Relaxed structures from a DFT study of these cases:
- the reaction MoO2Cl2 → MoO2Cl* + Cl* at a full inhibitor layer of 3-hexyne (bound by hexyne → C6H9* + ½ H2; 3.3 per nm²), less one molecule per cell, on bare Mo(110)
- MoO2Cl2 adsorbed on a full inhibitor layer of 3-hexyne (bound by hexyne → C6H9* + ½ H2; 3.3 per nm²), less one molecule per cell, on bare Mo(110)
- the reaction MoO2Cl2 → MoOCl2* + O* at a full inhibitor layer of 3-hexyne (bound by hexyne → C6H9* + ½ H2; 3.3 per nm²) on bare Mo(110)
- MoO2Cl2 adsorbed on a full inhibitor layer of 3-hexyne (bound by hexyne → C6H9* + ½ H2; 3.3 per nm²) on bare Mo(110)
- the reaction MoO2Cl2 → MoO2Cl* + Cl* at a full inhibitor layer of 3-hexyne (bound by hexyne → C6H9* + ½ H2; 3.3 per nm²) on bare Mo(110)

They can include metastable forms and reference structures, such as a clean host or a free molecule. Learned potentials proposed many of the starting structures, and made any amorphous part.

A slab (C24Cl2H36Mo89O2), relaxed in r2SCAN+rVV10 with the first 44 atoms held:
153
Lattice="12.9631 0 0 -6.1003 11.8623 0 0 0 25" pbc="T T F"
Mo 6.482 0 6
Mo 9.15 0.539 6
Mo 11.819 1.078 6
Mo 1.525 1.618 6
Mo 4.194 2.157 6
Mo 6.863 2.696 6
Mo 9.532 3.235 6
Mo -0.762 3.774 6
Mo 1.906 4.314 6
Mo 4.575 4.853 6
Mo 7.244 5.392 6
Mo -3.05 5.931 6
Mo -0.381 6.47 6
Mo 2.288 7.01 6
Mo 4.957 7.549 6
Mo 7.625 8.088 6
Mo -2.669 8.627 6
Mo 0 9.166 6
Mo 2.669 9.706 6
Mo 5.338 10.245 6
Mo -4.957 10.784 6
Mo -2.288 11.323 6
Mo 0 0 8.223
Mo 2.669 0.539 8.223
Mo 5.338 1.078 8.223
Mo 8.007 1.618 8.223
Mo 10.676 2.157 8.223
Mo 0.381 2.696 8.223
Mo 3.05 3.235 8.223
Mo 5.719 3.774 8.223
Mo 8.388 4.314 8.223
Mo -1.906 4.853 8.223
Mo 0.763 5.392 8.223
Mo 3.431 5.931 8.223
Mo 6.1 6.47 8.223
Mo 8.769 7.01 8.223
Mo -1.525 7.549 8.223
Mo 1.144 8.088 8.223
Mo 3.813 8.627 8.223
Mo 6.482 9.166 8.223
Mo -3.813 9.706 8.223
Mo -1.144 10.245 8.223
Mo 1.525 10.784 8.223
Mo 4.194 11.323 8.223
Mo 11.81 1.068 10.389
Mo 4.164 2.187 10.422
Mo 6.865 2.703 10.437
Mo 1.884 4.343 10.414
Mo 7.636 8.049 10.43
Mo -2.685 8.646 10.421
Mo 0.037 9.197 10.441
Mo -2.303 11.337 10.434
Mo 6.496 0 10.463
Mo 9.144 0.517 10.475
Mo 1.501 1.629 10.451
Mo 9.509 3.217 10.498
Mo -0.757 3.773 10.469
Mo 4.568 4.87 10.479
Mo 7.234 5.387 10.506
Mo 9.91 5.92 10.505
Mo -0.377 6.478 10.463
Mo 2.279 7.014 10.47
Mo 4.962 7.537 10.49
Mo 2.698 9.687 10.466
Mo 5.35 10.243 10.475
Mo -4.954 10.778 10.459
Mo 5.26 1.102 12.476
Mo -1.492 7.736 12.49
Mo -3.847 9.679 12.512
Mo 0.077 0.029 12.641
Mo 10.719 2.139 12.584
Mo 0.37 2.73 12.576
Mo 2.991 3.208 12.607
Mo 3.493 5.896 12.635
Mo 6.517 9.093 12.604
Mo 2.668 0.524 12.686
Mo 5.798 3.695 12.712
Mo 8.446 4.219 12.709
Mo 0.634 5.525 12.697
Mo 6.149 6.37 12.683
Mo 8.859 6.953 12.708
Mo 1.243 8.1 12.683
Mo 3.873 8.612 12.66
Mo -1.15 10.285 12.688
Mo 1.564 10.698 12.683
Mo 4.257 11.274 12.651
Mo -1.989 4.814 12.806
Mo 7.951 1.524 12.896
O 4.234 0.005 13.971
O 6.196 2.084 14.04
C -0.939 6.3 14.045
C 4.032 4.302 14.127
C -2.345 6.588 14.114
C 5.923 10.748 14.111
C 9.274 2.503 14.23
C 5.039 5.299 14.222
C 4.993 9.687 14.251
C 10.169 3.579 14.372
Mo 6.222 0.072 14.574
C 0.365 6.683 14.608
H 0.414 7.803 14.63
C 3.475 3.165 14.821
C 6.956 11.444 14.852
H 8.797 7.308 15.029
H -4.645 9.775 15.026
H 9.436 0.599 15.144
C 8.753 1.445 15.072
Cl 1.512 10.01 15.11
H 4.218 2.442 15.156
H 1.445 3.739 15.276
C -3.142 6.98 15.338
H -0.232 0.48 15.372
H 6.236 6.652 15.369
H -2.294 8.975 15.521
H -0.528 2.519 15.574
C 5.562 5.799 15.553
H 3.848 8.478 15.624
C -4.949 10.666 15.6
C 2.278 3.204 15.733
C 4.707 9.16 15.653
C 10.727 3.81 15.778
H 7.173 4.392 15.769
H -1.647 4.725 15.804
H -4.051 11.26 15.793
H 1.954 2.183 15.949
H 1.982 6.131 15.943
H 5.564 8.545 15.946
H 9.638 6.103 15.965
C 0.892 6.211 15.95
H 4.723 6.201 16.133
C -2.501 8.101 16.148
H 0.487 5.236 16.217
H 11.045 1.723 16.318
H 7.15 2.294 16.3
C -1.364 2.662 16.264
C 6.313 4.743 16.345
C 8.077 1.735 16.398
H 9.887 3.955 16.467
H 3.653 10.88 16.47
H 5.673 3.884 16.555
H -1.551 7.769 16.57
H 7.648 10.298 16.569
H 2.506 3.693 16.69
H 0.614 6.916 16.742
C 4.49 10.23 16.72
H 5.379 10.85 16.839
Cl -0.798 11.687 16.777
H 7.852 0.814 16.935
H 8.745 2.323 17.039
H -3.147 8.419 16.967
H -0.953 2.876 17.253
H 6.672 5.145 17.295
H 4.27 9.762 17.681

A slab (C24Cl2H36Mo89O2), relaxed in r2SCAN+rVV10 with the first 44 atoms held:
153
Lattice="12.9631 0 0 -6.1003 11.8623 0 0 0 25" pbc="T T F"
Mo 6.482 0 6
Mo 9.15 0.539 6
Mo 11.819 1.078 6
Mo 1.525 1.618 6
Mo 4.194 2.157 6
Mo 6.863 2.696 6
Mo 9.532 3.235 6
Mo -0.762 3.774 6
Mo 1.906 4.314 6
Mo 4.575 4.853 6
Mo 7.244 5.392 6
Mo -3.05 5.931 6
Mo -0.381 6.47 6
Mo 2.288 7.01 6
Mo 4.957 7.549 6
Mo 7.625 8.088 6
Mo -2.669 8.627 6
Mo 0 9.166 6
Mo 2.669 9.706 6
Mo 5.338 10.245 6
Mo -4.957 10.784 6
Mo -2.288 11.323 6
Mo 0 0 8.223
Mo 2.669 0.539 8.223
Mo 5.338 1.078 8.223
Mo 8.007 1.618 8.223
Mo 10.676 2.157 8.223
Mo 0.381 2.696 8.223
Mo 3.05 3.235 8.223
Mo 5.719 3.774 8.223
Mo 8.388 4.314 8.223
Mo -1.906 4.853 8.223
Mo 0.763 5.392 8.223
Mo 3.431 5.931 8.223
Mo 6.1 6.47 8.223
Mo 8.769 7.01 8.223
Mo -1.525 7.549 8.223
Mo 1.144 8.088 8.223
Mo 3.813 8.627 8.223
Mo 6.482 9.166 8.223
Mo -3.813 9.706 8.223
Mo -1.144 10.245 8.223
Mo 1.525 10.784 8.223
Mo 4.194 11.323 8.223
Mo 9.145 0.516 10.445
Mo 11.812 1.066 10.398
Mo 6.872 2.71 10.399
Mo 1.897 4.33 10.417
Mo 7.634 8.055 10.426
Mo -2.68 8.643 10.427
Mo 0.032 9.182 10.445
Mo -2.319 11.351 10.438
Mo 6.487 0.002 10.45
Mo 1.502 1.638 10.456
Mo 4.196 2.152 10.466
Mo 9.524 3.225 10.479
Mo -0.763 3.776 10.478
Mo 4.558 4.852 10.475
Mo 7.235 5.394 10.473
Mo -3.049 5.927 10.522
Mo -0.388 6.463 10.474
Mo 2.272 7.016 10.47
Mo 4.95 7.541 10.488
Mo 2.68 9.711 10.475
Mo 5.347 10.243 10.476
Mo -4.968 10.782 10.457
Mo -3.896 9.619 12.546
Mo 5.36 1.135 12.586
Mo 7.974 1.501 12.632
Mo 10.708 2.135 12.606
Mo 0.361 2.708 12.582
Mo 5.723 3.748 12.61
Mo -1.525 7.738 12.613
Mo 1.276 8.102 12.627
Mo 6.509 9.106 12.618
Mo -1.111 10.313 12.574
Mo 4.237 11.249 12.645
Mo 0.085 0.03 12.663
Mo 2.709 0.515 12.689
Mo 2.993 3.182 12.657
Mo 8.377 4.19 12.682
Mo 0.64 5.509 12.696
Mo 3.465 5.902 12.654
Mo 6.136 6.407 12.667
Mo 8.806 6.869 12.665
Mo 3.856 8.6 12.685
Mo 1.548 10.747 12.759
Mo -2.005 4.786 12.852
O -2.427 9.349 13.952
O -1.8 11.859 13.984
C 9.053 2.557 14.125
C -0.883 6.249 14.077
C 5.844 10.789 14.128
C 4.062 4.264 14.158
C 5.043 5.282 14.209
C -2.302 6.498 14.191
C 4.944 9.699 14.251
C 10.045 3.539 14.354
C 0.44 6.633 14.606
H 0.552 7.751 14.606
C 8.345 1.526 14.852
C 3.489 3.141 14.868
C 6.85 11.475 14.896
H 8.987 0.724 15.212
H 4.227 2.408 15.198
H 6.187 6.785 15.215
H -3.818 7.635 15.21
Cl 1.116 10.208 15.229
Mo -1.295 10.27 15.173
H 12.649 0.567 15.318
H 1.443 3.68 15.319
H -4.881 9.751 15.307
H 6.522 2.559 15.351
C 5.55 5.922 15.487
C -2.989 6.958 15.467
H 3.716 8.529 15.581
C 4.567 9.221 15.648
H -0.689 2.533 15.706
C 7.212 1.839 15.791
C 2.288 3.165 15.778
C 10.476 3.712 15.81
C -5.149 10.709 15.768
H -1.928 4.64 15.934
H 7.226 4.632 15.905
H 2.072 5.984 15.884
C 0.995 6.164 15.939
H -1.233 8.189 15.938
H -4.228 11.273 15.944
H 6.651 0.939 16.04
H 1.983 2.137 15.992
H 9.503 6.107 15.966
H 4.691 6.355 16.011
H 5.405 8.63 16.034
H 10.845 1.601 16.176
C 11.35 2.562 16.29
H 0.515 5.239 16.261
H 3.428 10.956 16.283
H 9.579 3.779 16.437
C 6.341 5.018 16.416
C -2.059 7.661 16.464
C 4.249 10.334 16.639
H 7.578 2.264 16.737
H 2.501 3.657 16.738
H 5.742 4.168 16.746
H 0.825 6.917 16.718
H 7.379 10.49 16.753
H 5.115 10.977 16.798
H -1.526 6.94 17.088
H -2.597 8.35 17.116
Cl -1.559 11.453 17.161
H -1.346 2.686 17.343
H 6.665 5.572 17.3
H 3.951 9.914 17.602

A slab (C24Cl2H36Mo89O2), relaxed in r2SCAN+rVV10 with the first 44 atoms held:
153
Lattice="12.9631 0 0 -6.1003 11.8623 0 0 0 25" pbc="T T F"
Mo 6.482 0 6
Mo 9.15 0.539 6
Mo 11.819 1.078 6
Mo 1.525 1.618 6
Mo 4.194 2.157 6
Mo 6.863 2.696 6
Mo 9.532 3.235 6
Mo -0.762 3.774 6
Mo 1.906 4.314 6
Mo 4.575 4.853 6
Mo 7.244 5.392 6
Mo -3.05 5.931 6
Mo -0.381 6.47 6
Mo 2.288 7.01 6
Mo 4.957 7.549 6
Mo 7.625 8.088 6
Mo -2.669 8.627 6
Mo 0 9.166 6
Mo 2.669 9.706 6
Mo 5.338 10.245 6
Mo -4.957 10.784 6
Mo -2.288 11.323 6
Mo 0 0 8.223
Mo 2.669 0.539 8.223
Mo 5.338 1.078 8.223
Mo 8.007 1.618 8.223
Mo 10.676 2.157 8.223
Mo 0.381 2.696 8.223
Mo 3.05 3.235 8.223
Mo 5.719 3.774 8.223
Mo 8.388 4.314 8.223
Mo -1.906 4.853 8.223
Mo 0.763 5.392 8.223
Mo 3.431 5.931 8.223
Mo 6.1 6.47 8.223
Mo 8.769 7.01 8.223
Mo -1.525 7.549 8.223
Mo 1.144 8.088 8.223
Mo 3.813 8.627 8.223
Mo 6.482 9.166 8.223
Mo -3.813 9.706 8.223
Mo -1.144 10.245 8.223
Mo 1.525 10.784 8.223
Mo 4.194 11.323 8.223
Mo 11.809 1.066 10.391
Mo 4.161 2.187 10.421
Mo 6.867 2.701 10.437
Mo 1.885 4.345 10.415
Mo 7.635 8.047 10.43
Mo -2.684 8.645 10.421
Mo 0.039 9.195 10.44
Mo -2.303 11.334 10.433
Mo 6.495 0.002 10.461
Mo 9.144 0.519 10.475
Mo 1.501 1.626 10.452
Mo 9.509 3.216 10.496
Mo -0.757 3.769 10.468
Mo 4.568 4.872 10.478
Mo 7.233 5.389 10.502
Mo 9.911 5.919 10.5
Mo -0.375 6.479 10.463
Mo 2.28 7.014 10.476
Mo 4.962 7.538 10.491
Mo 2.697 9.687 10.467
Mo 5.351 10.242 10.472
Mo -4.954 10.776 10.459
Mo 5.25 1.102 12.472
Mo -1.49 7.733 12.486
Mo -3.846 9.674 12.513
Mo 0.078 0.025 12.646
Mo 10.71 2.126 12.592
Mo 0.371 2.725 12.575
Mo 2.995 3.207 12.601
Mo 3.498 5.899 12.648
Mo 6.517 9.094 12.601
Mo 2.669 0.521 12.689
Mo 5.793 3.706 12.7
Mo 8.444 4.229 12.698
Mo 0.632 5.528 12.69
Mo 6.142 6.364 12.688
Mo 8.857 6.952 12.707
Mo 1.236 8.106 12.704
Mo 3.872 8.612 12.657
Mo -1.149 10.287 12.683
Mo 1.571 10.708 12.669
Mo 4.256 11.275 12.651
Mo -1.988 4.806 12.795
Mo 7.923 1.541 12.915
O 6.158 2.114 14.025
C -0.949 6.287 14.038
O -1.855 11.852 13.971
C 3.998 4.318 14.147
C -2.352 6.589 14.107
C 5.922 10.746 14.116
C 9.265 2.505 14.227
C 5.063 5.255 14.248
C 4.995 9.682 14.241
C 10.165 3.581 14.362
Mo 6.251 0.092 14.558
C 0.349 6.649 14.619
H 0.408 7.763 14.672
C 3.469 3.161 14.824
C 6.95 11.442 14.861
H 8.798 7.313 15.032
H -4.66 9.768 15.046
C 8.626 1.571 15.134
Cl 1.483 9.952 15.068
H 4.229 2.471 15.193
H 1.388 3.642 15.162
C -3.138 6.988 15.335
H -0.242 0.478 15.379
H 9.226 0.692 15.361
H 6.306 6.511 15.465
H -2.299 8.988 15.497
H -0.566 2.49 15.603
C 5.695 5.603 15.586
H 3.813 8.471 15.566
C 4.689 9.127 15.625
C -4.956 10.665 15.612
C 2.213 3.118 15.653
H 1.916 2.078 15.808
C 10.714 3.82 15.769
H -1.641 4.722 15.788
H 6.413 4.81 15.824
H -4.054 11.255 15.798
H 1.948 6.002 15.931
C 0.864 6.12 15.944
H 5.525 8.479 15.91
H 9.649 6.116 15.971
H 7.369 3.065 16.06
C -2.49 8.116 16.13
H 0.429 5.151 16.18
H 10.981 1.733 16.336
C 7.913 2.162 16.336
C 11.555 2.66 16.279
H 9.872 3.991 16.447
H 3.973 6.532 16.524
H -1.532 7.792 16.538
H 3.645 10.837 16.465
H 2.348 3.578 16.643
H 7.641 10.309 16.586
C 4.722 5.771 16.744
C 4.476 10.176 16.712
H 7.212 1.482 16.818
H 0.611 6.808 16.76
Cl -0.748 11.699 16.779
H 4.205 4.833 16.947
H 5.369 10.786 16.85
H -3.125 8.433 16.959
H 8.659 2.43 17.094
H -1.007 2.876 17.272
H 5.252 6.069 17.651
H 4.241 9.692 17.662

A slab (C24Cl2H36Mo89O2), relaxed in r2SCAN+rVV10 with the first 44 atoms held:
153
Lattice="12.9631 0 0 -6.1003 11.8623 0 0 0 25" pbc="T T F"
Mo 6.482 0 6
Mo 9.15 0.539 6
Mo 11.819 1.078 6
Mo 1.525 1.618 6
Mo 4.194 2.157 6
Mo 6.863 2.696 6
Mo 9.532 3.235 6
Mo -0.762 3.774 6
Mo 1.906 4.314 6
Mo 4.575 4.853 6
Mo 7.244 5.392 6
Mo -3.05 5.931 6
Mo -0.381 6.47 6
Mo 2.288 7.01 6
Mo 4.957 7.549 6
Mo 7.625 8.088 6
Mo -2.669 8.627 6
Mo 0 9.166 6
Mo 2.669 9.706 6
Mo 5.338 10.245 6
Mo -4.957 10.784 6
Mo -2.288 11.323 6
Mo 0 0 8.223
Mo 2.669 0.539 8.223
Mo 5.338 1.078 8.223
Mo 8.007 1.618 8.223
Mo 10.676 2.157 8.223
Mo 0.381 2.696 8.223
Mo 3.05 3.235 8.223
Mo 5.719 3.774 8.223
Mo 8.388 4.314 8.223
Mo -1.906 4.853 8.223
Mo 0.763 5.392 8.223
Mo 3.431 5.931 8.223
Mo 6.1 6.47 8.223
Mo 8.769 7.01 8.223
Mo -1.525 7.549 8.223
Mo 1.144 8.088 8.223
Mo 3.813 8.627 8.223
Mo 6.482 9.166 8.223
Mo -3.813 9.706 8.223
Mo -1.144 10.245 8.223
Mo 1.525 10.784 8.223
Mo 4.194 11.323 8.223
Mo 11.812 1.058 10.39
Mo 4.159 2.193 10.406
Mo 6.874 2.716 10.411
Mo 1.879 4.341 10.412
Mo 7.65 8.064 10.438
Mo -2.671 8.639 10.445
Mo 6.497 0.002 10.459
Mo 9.142 0.508 10.463
Mo 1.502 1.62 10.456
Mo 9.52 3.219 10.475
Mo -0.754 3.763 10.465
Mo 4.565 4.881 10.461
Mo 7.235 5.397 10.484
Mo -3.041 5.921 10.508
Mo -0.388 6.465 10.486
Mo 2.27 7.013 10.465
Mo 4.966 7.55 10.485
Mo 0.016 9.186 10.462
Mo 2.69 9.68 10.452
Mo 5.355 10.244 10.477
Mo -4.954 10.782 10.468
Mo -2.309 11.333 10.462
Mo 5.245 1.184 12.466
Mo 10.715 2.111 12.581
Mo 0.38 2.704 12.571
Mo 2.987 3.221 12.608
Mo 3.476 5.909 12.623
Mo -1.557 7.705 12.601
Mo 6.552 9.101 12.629
Mo -3.826 9.627 12.596
Mo 4.26 11.259 12.634
Mo 0.092 0.017 12.663
Mo 2.704 0.508 12.701
Mo 5.772 3.787 12.655
Mo 8.446 4.225 12.667
Mo 0.624 5.503 12.712
Mo 6.133 6.403 12.674
Mo 8.817 6.897 12.674
Mo 1.251 8.066 12.651
Mo 3.872 8.611 12.66
Mo -1.094 10.347 12.694
Mo 1.59 10.643 12.696
Mo 7.918 1.522 12.823
Mo -1.985 4.752 12.82
O 4.363 0.122 13.973
O 6.199 2.248 13.969
C 4.019 4.338 14.128
C -0.937 6.246 14.081
C 5.849 10.782 14.13
C 9.182 2.448 14.183
C 5.021 5.338 14.221
C -2.367 6.379 14.18
C 4.962 9.682 14.249
Mo 6.517 0.262 14.45
C 10.12 3.473 14.379
C 0.365 6.651 14.631
H 0.428 7.767 14.638
Cl -2.242 9.329 14.59
C 3.475 3.191 14.814
C 6.86 11.455 14.901
C 8.597 1.347 15.033
H 4.232 2.472 15.13
H 9.339 0.57 15.206
H 9.004 7.37 15.247
H -0.286 0.564 15.291
H 1.438 3.73 15.28
Cl 1.262 9.999 15.287
C -3.202 6.59 15.44
H 6.186 6.719 15.367
H -4.978 9.688 15.414
H -0.563 2.431 15.623
H 9.181 5.682 15.615
C 5.518 5.863 15.553
H 3.788 8.47 15.591
C 4.635 9.167 15.645
C 2.279 3.199 15.729
C 10.657 3.667 15.796
H 7.13 4.474 15.8
H -1.71 4.573 15.84
C -5.172 10.69 15.808
H 1.963 2.17 15.922
H 1.999 6.097 15.947
H -4.207 11.19 15.919
C 0.91 6.191 15.971
H 5.491 8.574 15.981
H 4.666 6.261 16.115
H 7.182 2.536 16.202
H 11 1.564 16.266
C 7.868 1.706 16.324
C 11.528 2.518 16.276
H 0.496 5.225 16.258
C 6.269 4.829 16.372
H 3.472 10.826 16.424
H 9.814 3.804 16.485
H 5.629 3.973 16.597
H -1.797 7.816 16.585
H 7.302 0.848 16.736
H 2.496 3.675 16.697
C -2.452 6.959 16.722
C 4.349 10.24 16.692
H 0.651 6.91 16.756
H 7.36 10.575 16.812
H 5.196 10.916 16.805
H 8.582 1.964 17.116
H -1.842 6.127 17.073
H -1.076 2.703 17.292
H 6.627 5.253 17.313
H -3.17 7.203 17.509
H 4.15 9.774 17.66
